Relaxed structures: Pm-3m Ti3InN(100) on Pnma SrNbO3(010)

2 cells of Ti3InN(100) on 1 of SrNbO3(010), with [01-1] along [100]; the film is strained by −3.8% and −4.0% in the plane and +4.9% along its normal. The learned potential PET-MAD placed the film on the substrate, for up to three pairs of terminations. DFT then relaxed up to 6 Å on each side of the interface, with the rest of the substrate held and the rest of the film rigid, and the same atoms of each slab alone.

The interface (6 In, 6 N, 6 Nb, 18 O, 6 Sr and 18 Ti atoms), relaxed in r2SCAN+rVV10:
60
Lattice="5.6759 0 0 0 5.6838 0 0 0 38.4" pbc="T T F"
O 0.062 0.276 7.589
O 2.923 2.554 7.589
Sr 2.696 0.089 7.748
Sr 5.523 2.749 7.75
O 1.268 4.12 9.422
O 4.104 4.405 9.427
Nb 2.821 2.851 9.574
Nb 5.66 5.675 9.574
O 1.55 1.28 9.764
O 4.391 1.563 9.774
Sr 2.918 0.006 11.647
Sr 0.081 2.835 11.65
O 2.805 3.05 11.592
O 5.65 5.47 11.593
O 1.512 1.331 13.469
O 4.349 1.504 13.466
Nb 2.847 2.849 13.616
Nb 0.009 5.67 13.616
O 1.339 4.173 13.713
O 4.176 4.347 13.71
O 0.012 0.13 15.611
O 2.853 2.704 15.611
Sr 2.815 0.01 15.656
Sr 5.652 2.822 15.656
O 1.124 3.96 17.593
O 3.963 4.554 17.593
O 1.737 1.1 17.651
O 4.574 1.73 17.651
Nb 0.002 0.004 17.751
Nb 2.84 2.828 17.751
Ti 1.74 1.1 19.641
Ti 4.579 1.729 19.642
Ti 1.107 3.942 19.613
Ti 3.945 4.572 19.613
N 2.844 2.839 19.903
N 0.006 5.673 19.903
Ti 2.854 2.84 21.949
Ti 0.015 5.67 21.949
In 0.019 2.833 22.017
In 2.857 5.678 22.017
Ti 1.536 1.314 24.153
Ti 4.375 1.512 24.153
N 2.856 2.834 24.156
Ti 1.338 4.156 24.151
Ti 4.176 4.353 24.151
N 0.018 5.676 24.156
In 0.019 2.835 26.337
Ti 2.858 2.833 26.342
Ti 0.021 5.675 26.342
In 2.857 5.677 26.337
N 2.852 2.832 28.453
N 0.014 5.674 28.453
Ti 1.433 1.412 28.56
Ti 4.275 1.415 28.564
Ti 1.437 4.257 28.564
Ti 4.271 4.254 28.56
Ti 2.855 2.837 30.564
Ti 0.017 5.679 30.564
In 0.017 2.835 30.836
In 2.855 5.677 30.836

The strained slab of Pm-3m Ti3InN(100) alone (6 In, 6 N and 18 Ti atoms), relaxed in r2SCAN+rVV10:
30
Lattice="5.6759 0 0 0 5.6838 0 0 0 25.6" pbc="T T F"
N 2.849 2.824 7.194
N 0.011 5.666 7.194
Ti 1.429 1.403 7.425
Ti 4.268 1.403 7.424
Ti 1.43 4.245 7.424
Ti 4.267 4.245 7.425
In 0.011 2.824 9.531
Ti 2.849 2.824 9.528
Ti 0.011 5.666 9.528
In 2.849 5.666 9.531
Ti 1.429 1.403 11.723
Ti 4.267 1.404 11.723
N 2.848 2.824 11.727
Ti 1.429 4.246 11.723
Ti 4.267 4.245 11.723
N 0.009 5.666 11.727
In 0.01 2.825 13.905
Ti 2.85 2.824 13.91
Ti 0.011 5.666 13.91
In 2.848 5.667 13.905
N 2.843 2.822 16.021
N 0.005 5.664 16.021
Ti 1.425 1.402 16.128
Ti 4.266 1.405 16.131
Ti 1.428 4.247 16.131
Ti 4.262 4.244 16.128
Ti 2.846 2.827 18.132
Ti 0.008 5.669 18.132
In 0.008 2.826 18.404
In 2.846 5.668 18.404
